Relaxed structures: amorphous Zr51Si49 oxynitride with 33% N

A learned potential made each cell by melting and quenching, and DFT then relaxed it at 0 K.

A cell of the glass, with its volume free (N20O42Si18Zr18), relaxed in r2SCAN+rVV10:
98
Lattice="10.6433 0 0 0 10.6433 0 0 0 10.6433" pbc="T T T"
Si 9.412 1.38 0.058
O 7.757 1.605 0.124
Zr 2.438 4.772 0.215
Si 4.803 7.277 0.408
Zr 5.572 2.476 0.507
Zr 10.061 8.334 0.472
O 7.908 8.299 0.824
Zr 7.328 10.304 0.777
O 9.415 10.545 0.864
O 3.995 3.733 1.147
O 3.666 6.208 1.052
O 10.054 2.423 1.162
Si 10.254 3.998 1.221
O 5.513 0.602 1.322
Si 1.817 9.993 1.449
O 8.895 4.696 1.775
O 5.609 7.283 1.863
O 1.517 0.892 1.962
N 6.397 3.506 2.127
O 0.812 4.607 2.153
O 3.282 9.717 2.225
N 0.874 8.848 2.257
Zr 5.019 5.121 2.392
N 9.401 7.284 2.63
Si 7.73 4.209 2.891
Zr 7.389 7.697 2.865
N 7.041 9.89 3.009
Zr 5.022 10.603 3.194
O 6.969 5.649 3.26
Si 10.386 8.398 3.445
Si 1.636 1.257 3.548
O 3.059 2.052 3.639
O 3.301 6.223 3.636
Zr 10.24 5.537 3.735
Zr 2.658 8.242 3.664
O 8.703 1.277 3.81
O 0.447 2.177 4.064
N 8.817 3.864 4.195
Si 8.135 10.464 4.21
O 4.428 4.114 4.323
O 4.588 8.973 4.258
O 9.472 9.492 4.257
N 0.756 7.433 4.392
O 1.839 10.548 4.479
Si 9.565 2.375 4.647
N 5.24 1.366 4.775
Si 4.04 2.553 4.857
Si 3.872 5.533 5.018
O 7.174 8.049 4.976
O 0.559 4.778 5.288
O 5.157 6.377 5.34
O 7.451 0.116 5.678
N 9.236 6.341 5.724
O 2.756 8.262 5.75
Si 6.095 0.89 6.179
O 2.821 5.456 6.23
Si 8.026 7.384 6.195
Zr 5.14 8.194 6.172
O 3.405 2.834 6.294
Zr 1.074 6.655 6.257
N 9.644 2.414 6.355
Zr 1.723 9.959 6.486
Zr 9.407 4.5 6.681
O 5.297 10.303 6.954
N 10.464 10.508 7.049
O 6.242 2.231 7.102
O 8.663 8.497 7.224
O 6.782 7.113 7.279
O 1.443 1.795 7.51
Si 10.399 1.483 7.571
O 5.089 4.772 7.645
N 0.81 8.214 7.628
Zr 2.355 3.936 7.708
O 7.712 4.358 7.685
Si 6.292 3.655 7.94
N 0.425 5.159 7.925
N 4.207 7.696 7.913
Si 10.015 9.122 7.867
O 2.764 10.122 8.192
Si 4.658 6.134 8.571
N 3.064 5.625 9.089
Zr 4.812 10.006 9.093
Zr 7.489 7.711 9.234
N 10.264 1.558 9.269
Zr 2.412 8.062 9.25
Si 10.552 5.837 9.441
O 9.495 9.229 9.382
Zr 1.959 1.013 9.454
O 6.028 3.305 9.477
O 2.321 3.134 9.608
N 6.687 9.642 9.575
N 9.175 6.668 9.77
O 4.014 1.093 9.873
N 5.76 6.487 9.873
O 1.009 6.849 10.315
O 0.134 4.494 10.41
N 3.987 8.613 10.472
N 1.45 9.819 10.462

A cell of the glass, with its volume free (N22O43Si18Zr20), relaxed in r2SCAN+rVV10:
103
Lattice="11.0808 0 0 0 11.0808 0 0 0 11.0808" pbc="T T T"
N 0.619 6.526 0.005
N 7.567 1.385 0.156
Si 8.967 4.502 0.489
Si 4.364 4.577 0.63
Si 10.234 7.133 0.615
Si 0.623 0.991 0.799
N 8.949 6.098 1.065
N 5.136 7.939 1.25
N 5.895 4.934 1.325
Si 8.639 1.765 1.409
O 10.225 1.246 1.484
N 2.451 8.432 1.522
O 1.635 1.932 1.622
O 3.261 3.968 1.733
Zr 6.888 6.78 1.673
O 7.898 9.538 1.677
O 0.885 10.634 1.688
N 8.579 3.411 1.797
N 10.531 8.353 1.834
Zr 6.38 10.993 1.906
Si 1.015 8.988 2.157
Si 3.973 8.598 2.306
Si 2.076 3.199 2.566
O 4.57 10.109 2.628
O 8.055 0.929 2.657
O 5.6 1.901 2.7
Si 9.1 8.99 2.671
Zr 6.556 4.015 3.081
N 0.669 3.995 3.175
O 8.303 7.711 3.294
O 6.202 6.203 3.492
Zr 0.028 0.301 3.559
Zr 9.821 3.677 3.701
O 4.046 7.975 3.836
O 1.175 9.182 3.812
N 9.608 10.162 3.802
O 2.527 2.471 4.004
O 8.241 4.921 3.971
N 6.452 10.903 4.224
Si 5.885 1.454 4.253
O 10.007 1.743 4.37
O 5.153 4.131 4.521
O 2.848 5.436 4.496
Zr 8.327 0.505 4.874
N 7.215 2.361 4.863
Zr 4.622 6.145 4.9
Zr 7.763 6.672 5.045
Zr 5.11 9.552 5.008
Zr 1.483 4.251 5.21
O 3.18 10.262 5.213
Si 1.699 9.607 5.335
O 0.961 0.031 5.353
O 4.757 1.607 5.397
O 10.414 4.257 5.611
N 6.168 7.951 5.572
Zr 2.768 1.297 5.757
Zr 5.975 3.446 6.338
N 6.476 5.512 6.378
N 0.962 5.919 6.5
O 1.704 2.713 6.612
N 9.05 6.427 6.59
Si 10.428 5.502 6.737
O 8.306 10.625 6.668
N 1.556 8.667 6.76
N 3.767 6.782 6.852
Si 2.093 6.998 7.132
O 5.029 9.671 7.172
O 4.313 3.728 7.407
Zr 5.482 7.66 7.525
O 3.53 0.957 7.597
O 1.076 0.069 7.949
O 10.298 9.299 7.87
Si 8.76 9.741 7.898
O 7.271 3.49 7.958
Zr 7.767 5.445 8.081
Si 0.815 9.576 8.1
O 10.143 4.927 8.291
O 7.885 8.244 8.258
O 2.145 6.439 8.76
N 6.245 1.026 8.935
Zr 2.015 1.604 8.919
Zr 3.924 4.967 8.866
O 5.859 6.054 8.865
Zr 4.595 10.868 8.881
O 2.034 3.714 9.31
O 1.426 8.962 9.471
N 8.372 10.227 9.535
O 4.5 8.549 9.603
Zr 0.511 4.918 9.731
Zr 6.543 2.898 9.861
Si 8.239 8.554 9.896
Si 7.141 0.176 10.102
O 3.222 0.588 10.076
O 0.567 1.146 10.331
N 4.718 3.634 10.309
O 7.964 4.4 10.254
O 9.602 7.913 10.362
Zr 2.316 7.548 10.632
O 6.981 7.877 10.667
O 3.564 5.837 10.932
Si 5.517 8.694 10.886
N 5.901 10.342 10.924
O 10.42 3.986 10.995

A cell of the glass, with its volume free (N20O42Si18Zr18), relaxed in r2SCAN+rVV10:
98
Lattice="10.5347 0 0 0 10.5347 0 0 0 10.5347" pbc="T T T"
Si 1.474 2.888 0.028
N 5.911 9.002 0.016
N 5.519 3.761 0.075
Zr 2.418 10.126 0.188
Si 4.384 2.564 0.377
O 3.552 5.844 0.368
N 8.016 2.398 0.489
Zr 7.549 4.591 0.526
N 0.511 9.54 0.679
O 1.443 1.437 0.85
O 8.878 6.418 0.781
Zr 7.149 7.591 0.896
O 1.097 4.056 1.027
Si 5.245 10.183 1.01
Zr 10.108 0.7 1.391
Zr 2.799 7.246 1.75
Si 7.326 1.785 1.917
N 3.773 9.719 1.865
N 6.432 0.341 2.045
O 3.929 2.485 1.953
O 0.787 6.797 2.061
O 8.81 9.306 2.088
O 6.94 5.762 2.28
O 9.113 4.541 2.391
O 6.46 2.941 2.652
Zr 0.585 4.656 2.807
O 6.594 8.513 2.821
O 8.522 1.117 2.858
O 2.627 5.352 2.983
Zr 10.46 8.338 3.044
Si 7.608 10.012 3.005
O 0.359 2.593 3.133
O 4.58 6.786 3.062
Si 4.914 2.735 3.215
O 0.433 10.527 3.244
Si 8.161 5.491 3.336
O 2.136 8.388 3.566
O 8.835 6.979 3.68
Si 5.558 7.848 3.878
Zr 3.367 10.278 3.945
Si 3.902 5.447 3.953
Si 0.581 1.376 4.124
O 4.75 1.42 4.217
N 4.636 3.998 4.278
O 4.734 9.01 4.615
O 7.914 9.828 4.628
O 7.985 4.678 4.701
O 2.079 1.296 4.756
O 0.488 5.267 4.778
O 6.371 6.994 4.967
O 10.487 8.274 5.102
O 3.624 6.276 5.35
O 10.232 1.345 5.492
Zr 1.961 7.786 5.629
Zr 8.221 7.749 5.69
N 7.239 2.176 5.94
Zr 5.345 2.714 5.996
N 2.567 9.743 6.11
Si 0.127 5.536 6.325
Zr 8.493 0.604 6.4
O 9.136 6.188 6.532
Zr 8.015 4.034 6.596
N 6.073 4.465 6.762
Zr 1.445 0.897 6.914
Zr 5.08 6.198 6.912
O 10.309 4.053 7.026
N 1.268 6.517 7.035
O 8.235 9.24 7.049
O 2.482 2.712 7.231
O 6.579 7.376 7.376
Si 3.361 9.435 7.645
O 10.223 0.171 7.655
O 3.488 7.763 7.672
N 4.889 10.081 7.86
O 4.795 2.333 8.065
O 8.745 2.623 8.297
Si 3.427 3.38 8.38
N 3.97 5.043 8.47
Zr 6.737 8.96 8.629
N 2.129 10.176 8.638
N 7.034 0.711 8.658
Si 10.21 3.948 8.725
Si 5.343 0.887 8.763
Zr 2.168 6.455 8.964
O 1.128 4.762 9.056
N 8.947 5.002 9.25
Zr 10.232 9.328 9.261
O 0.251 7.248 9.439
Si 8.198 1.612 9.501
O 0.285 2.582 9.476
N 8.449 8.137 9.574
Si 9.296 6.624 9.746
N 3.021 2.907 9.942
O 9.206 0.405 10.054
Si 4.856 5.246 10.088
N 6.272 6.172 10.21
N 4.752 0.937 10.421
O 2.589 8.048 10.438

A cell of the glass, with its volume free (N20O40Si17Zr18), relaxed in r2SCAN+rVV10:
95
Lattice="10.5149 0 0 0 10.5149 0 0 0 10.5149" pbc="T T T"
Si 7.382 2.298 0.09
Si 10.174 2.866 0.11
O 5.928 4.839 0.315
O 10.449 10.433 0.334
O 4.625 7.145 0.511
O 2.081 9.408 0.465
N 9.37 7.156 0.672
Si 1.472 0.605 0.78
O 5.184 9.87 0.908
N 0.907 2.331 1.031
O 6.188 2.199 1.144
N 8.657 2.974 1.101
Zr 0.683 8.012 1.104
O 3.764 2.824 1.221
Zr 9.25 5.304 1.56
Zr 5.402 5.955 1.878
O 7.431 9.553 2.111
Si 5.055 2.579 2.229
O 0.616 6.091 2.19
O 7.429 6.155 2.26
N 1.794 0.424 2.479
O 10.115 8.801 2.691
Si 8.948 2.584 2.822
Zr 8.305 7.994 2.946
Zr 5.66 9.899 2.923
O 9.981 3.885 2.995
O 3.152 5.538 3.005
Zr 1.178 2.341 3.086
N 5.248 4.074 3.116
O 4.96 7.758 3.089
N 5.143 1.324 3.381
Si 1.705 6.277 3.394
N 2.067 7.941 3.373
N 9.817 1.278 3.483
O 7.724 2.705 3.891
Zr 0.861 9.831 3.867
Si 3.752 4.33 4.017
N 2.845 2.948 4.138
Si 3.648 8.135 4.054
O 3.898 9.736 4.185
O 8.995 6.758 4.429
O 7.142 8.935 4.547
O 1.281 5.417 4.702
Zr 3.784 1.23 5.004
Zr 6.315 3.743 5.122
O 1.665 0.741 5.191
Zr 8.766 1.165 5.337
N 4.339 4.835 5.539
O 3.789 7.445 5.476
O 9.879 9.877 5.467
N 6.965 5.585 5.88
Si 8.538 6.3 5.945
O 0.901 7.457 6.146
N 5.031 2.484 6.247
Si 0.796 5.832 6.209
Si 7.348 8.95 6.182
N 10.139 2.067 6.495
O 7.611 2.644 6.5
O 7.403 0.015 6.597
Zr 5.134 6.376 6.557
O 4.322 0.042 6.691
Si 1.102 1.259 6.691
N 9.75 5.234 6.656
O 5.902 8.417 6.824
N 8.457 7.821 6.859
O 2.267 2.299 7.048
Zr 10.489 8.838 7.197
O 1.906 5.288 7.34
Zr 3.608 3.663 7.447
Si 4.737 9.326 7.613
O 1.103 10.442 7.606
Zr 9.035 3.383 7.689
Zr 5.9 1.518 7.84
O 3.762 8.151 8.192
O 5.14 5.14 8.263
O 0.086 7.241 8.72
O 9.238 9.571 8.761
N 4.51 2.482 8.943
O 7.629 5.71 8.968
N 5.363 10.114 8.958
N 7.163 3.146 9.109
N 9.772 1.984 9.24
Zr 8.537 7.477 9.241
Si 6.378 4.69 9.289
Zr 1.311 5.62 9.311
O 2.497 3.898 9.557
Si 9.325 0.374 9.714
O 7.063 8.442 10.098
N 7.658 0.627 10.2
O 2.594 1.094 10.155
Si 3.329 2.559 10.163
O 10.242 4.512 10.206
Zr 3.776 8.649 10.216
Si 6.431 9.918 10.275
O 2.113 6.91 10.496

A cell of the glass, with its volume free (N20O40Si17Zr18), relaxed in r2SCAN+rVV10:
95
Lattice="10.4737 0 0 0 10.4737 0 0 0 10.4737" pbc="T T T"
O 1.818 6.614 0.123
O 9.766 7.412 0.073
Si 0.254 6.114 0.16
Si 8.377 8.317 0.18
N 7.741 4.968 0.422
N 1.954 0.999 0.52
O 5.004 4.585 0.574
Si 2.363 8.044 0.606
O 2.094 3.624 0.822
N 9.01 9.774 0.839
O 6.739 2.265 1.036
O 5.032 10.291 1.253
O 7.381 7.859 1.42
O 1.199 8.9 1.43
O 0.004 5.37 1.539
O 3.588 8.296 1.61
Zr 3.107 0.04 1.816
Si 4.891 5.06 2.15
O 9.352 1.553 2.345
O 5.49 6.575 2.311
Zr 5.766 8.855 2.322
Si 2.523 3.46 2.386
Si 8.743 10.454 2.374
Zr 7.59 5.886 2.455
O 3.69 2.208 2.567
O 3.369 4.83 2.64
N 7.165 0.16 2.917
Zr 7.364 2.486 2.855
O 8.629 4.132 3.02
N 5.999 4.202 3.15
Zr 0.225 8.28 3.273
N 1.186 3.274 3.386
O 1.827 0.321 3.455
Zr 10.437 4.986 3.512
N 9.163 6.926 3.559
N 9.617 9.94 3.79
O 4.273 10.424 3.751
O 1.401 6.469 3.92
Zr 0.277 1.463 3.991
Si 4.382 1.622 3.996
O 5.939 1.875 4.317
O 6.528 8.533 4.354
O 6.909 5.965 4.638
Si 5.967 4.653 4.867
O 1.38 8.855 4.921
Zr 7.322 0.113 5.048
O 8.747 2.104 5.01
O 4.03 7.911 5.105
N 3.311 1.877 5.253
O 4.42 4.82 5.36
Zr 2.861 10.341 5.416
O 9.384 4.752 5.452
Zr 8.32 7.12 5.635
Si 5.504 8.284 5.644
Zr 2.211 7.081 5.658
O 0.831 0.7 5.933
Si 8.524 3.43 6.024
N 6.847 3.782 6.108
O 5.438 9.879 6.123
O 1.005 3.409 6.35
Zr 3.074 3.678 6.37
N 0.002 7.176 6.396
N 8.36 9.32 6.353
Zr 10.392 9.308 6.609
N 6.391 7.52 6.827
O 6.883 1.27 7.019
O 2.133 5.569 6.972
O 2.512 8.768 7.099
Zr 0.05 5.259 7.227
Si 6.249 2.759 7.378
N 4.573 2.855 7.521
N 9.193 3.256 7.604
O 8.361 6.045 7.562
Zr 0.398 1.913 7.705
O 3.268 0.452 7.901
Zr 6.683 9.693 8.005
Si 7.067 6.833 8.227
Si 3.325 9.346 8.397
N 0.072 10.343 8.354
Si 3.686 1.92 8.589
N 2.176 2.679 8.71
O 4.84 8.993 8.658
O 5.995 5.821 8.919
N 6.689 3.165 9.102
N 7.587 8.164 9.177
O 10.437 5.127 9.354
O 6.908 0.447 9.572
Zr 8.876 3.62 9.673
O 2.434 8.999 9.733
O 4.555 1.68 9.936
N 10.34 2.192 9.952
Si 6.296 4.691 10.048
Si 6.182 1.757 10.102
Si 1.539 2.484 10.304
Zr 0.249 10.445 10.332

A cell of the glass, with its volume free (N20O42Si18Zr18), relaxed in r2SCAN+rVV10:
98
Lattice="10.8504 0 0 0 10.8504 0 0 0 10.8504" pbc="T T T"
O 7.124 0.462 0.119
O 8.527 6.43 0.053
O 1.254 7.322 0.245
O 8.469 3.025 0.415
N 1.033 4.648 0.545
Si 2.109 6.01 0.598
O 5.99 6.691 0.622
O 7.624 8.825 0.689
O 10.066 10.419 0.73
O 4.357 0.296 0.923
N 1.887 9.974 0.851
Si 7.519 7.217 0.994
Si 0.607 0.328 1.127
Zr 5.138 4.667 1.246
Zr 6.078 10.026 1.349
O 3.593 3.144 1.636
Si 3.337 10.077 1.745
Si 8.248 3.443 1.98
N 9.471 4.705 2.05
N 4.346 8.765 2.114
O 2.316 6.208 2.227
N 6.745 4.145 2.369
N 7.925 7.184 2.627
N 0.711 1.022 2.658
Zr 0.69 5.005 2.726
O 8.579 2.202 3.032
O 3.223 0.183 3.085
O 4.556 5.447 3.095
Zr 2.659 2.257 3.158
Si 8.917 5.921 3.152
O 6.881 10.289 3.206
O 10.436 6.517 3.614
Zr 3.705 7.289 3.609
N 1.086 3.456 3.802
N 1.496 8.696 3.922
Zr 10.509 1.942 4.092
Zr 6.136 4.816 4.307
Zr 7.167 8.34 4.271
Zr 7.329 1.142 4.54
N 8.221 5.152 4.488
O 5.723 7.064 4.581
O 3.857 2.246 4.676
Zr 2.393 10.181 4.756
O 6.376 2.932 4.986
N 2.394 6.433 5.201
Zr 0.612 7.488 5.211
O 4.072 8.929 5.153
O 1.178 0.897 5.337
O 9.047 1.131 5.318
O 8.655 7.586 5.431
O 7.401 9.836 5.686
Si 8.681 5.999 5.849
O 4.526 4.74 6.044
O 5.929 0.856 6.202
O 10.257 5.743 6.206
Zr 4.711 2.579 6.479
O 0.329 2.968 6.474
Si 3.328 5.797 6.479
Si 1.315 1.71 6.771
Si 3.821 8.741 6.791
N 2.327 9.53 6.888
Si 6.471 10.318 6.869
O 7.588 5.618 6.969
O 2.849 2.089 7.102
O 10.784 8.517 7.097
O 3.94 7.159 7.283
Zr 0.468 4.71 7.618
O 2.382 5.11 7.6
N 5.152 9.467 7.56
O 6.214 3.365 7.84
Si 0.946 9.787 7.819
N 0.633 0.651 7.968
Si 6.886 4.823 8.191
O 7.137 10.572 8.377
Si 10.304 7.83 8.669
O 5.854 5.869 8.842
N 10.499 6.17 8.932
O 8.86 8.485 8.999
Si 5.521 10.355 9.015
N 5.063 1.096 9.075
O 8.075 4.223 9.139
N 0.037 3.321 9.19
O 9.177 1.111 9.344
Si 10.726 1.577 9.261
N 0.548 9.081 9.334
Zr 7.094 2.26 9.69
O 3.136 8.435 9.731
O 2.74 3.265 9.785
Zr 4.784 7.265 9.77
O 5.567 9.21 10.169
Zr 8.7 10.1 10.198
Si 1.273 3.239 10.427
Zr 9.606 4.874 10.469
Si 1.741 8.755 10.494
Zr 4.079 2.033 10.568
N 5.688 3.22 10.727
N 0.806 1.583 10.773
O 3.59 5.89 10.791
